Relaxed point defects in Mg3V2O8 (Cmce)

Each is one defect in a periodic cell, named by the atoms that it adds and removes. Nearby atoms may have rearranged, and its site needn't be the most stable one. Unless it was free, the lattice is the bulk crystal's, which may come from another functional.

One O vacancy (Mg18O47V12), relaxed in PBEsol:
77
Lattice="6.0429 0 -8.301 -3.0214 -5.7137 -8.301 0 0 -24.903" pbc="T T T"
O 2.989 -5.668 -39.47
V 2.999 -4.344 -36.359
V -0.03 -4.355 -34.202
O 1.355 -4.39 -33.218
O 4.372 -1.341 -33.203
O 3.025 -2.874 -31.383
O 3.013 -5.67 -31.18
O -0.029 -5.682 -31.114
Mg 1.482 -4.153 -31.144
Mg -1.551 -4.138 -31.136
O -0.026 -2.831 -30.94
O -1.671 -4.373 -29.053
O 1.615 -4.382 -29.07
O 1.356 -1.348 -29.064
O 4.624 -1.343 -29.064
V 2.95 -4.357 -28.023
O 2.975 -2.879 -27.169
Mg 4.495 -1.573 -27.001
Mg 1.469 -1.547 -26.977
O 2.988 -0.04 -27.012
O 6.014 -0.019 -26.926
O -0.044 -2.858 -26.77
V 0.201 -4.381 -26.054
O 1.422 -4.378 -24.879
O 4.344 -1.387 -24.911
O 1.592 -1.346 -24.883
Mg 5.913 -0.097 -24.891
V 2.972 -1.38 -23.908
O 2.986 -2.824 -23
O 3.002 -5.688 -22.851
O -0.043 -5.64 -22.782
Mg 1.471 -4.15 -22.839
Mg -1.551 -4.162 -22.684
O -0.05 -2.827 -22.635
V -0.042 -1.359 -21.754
O 4.656 -1.362 -20.786
O 1.339 -1.347 -20.777
Mg 2.997 -0.028 -20.792
O -1.679 -4.391 -20.672
O 1.609 -4.367 -20.749
V 2.99 -4.347 -19.764
O 2.984 -2.895 -18.87
O 3.028 -0.106 -18.794
Mg 4.51 -1.58 -18.695
Mg 1.495 -1.526 -18.685
O -0.015 -2.862 -18.461
V -0.02 -4.338 -17.594
Mg 2.986 -5.709 -16.606
O -1.396 -4.375 -16.608
O 1.358 -4.36 -16.607
O 4.379 -1.351 -16.597
O 1.632 -1.169 -16.611
Mg 6.026 -0.016 -16.591
V 3.003 -1.324 -15.611
O 2.971 -2.801 -14.745
O -0.024 -5.691 -14.489
Mg -1.541 -4.158 -14.524
Mg 1.486 -4.158 -14.524
O -0.021 -2.829 -14.352
V -0.008 -1.373 -13.458
O 1.368 -1.355 -12.469
O 4.633 -1.344 -12.464
Mg -0.032 -5.708 -12.45
O -1.666 -4.367 -12.443
O 1.617 -4.37 -12.439
Mg 3.008 -0.006 -12.436
O 2.996 -2.883 -10.568
Mg 1.485 -1.557 -10.377
Mg 4.505 -1.558 -10.375
O 3.003 -0.029 -10.402
O -0.021 -0.066 -10.332
O 6.012 -0.027 -10.345
O -0.02 -2.898 -10.187
O -1.41 -4.37 -8.316
O 1.615 -1.354 -8.293
V 2.997 -1.371 -7.313
V -0.025 -1.372 -5.142
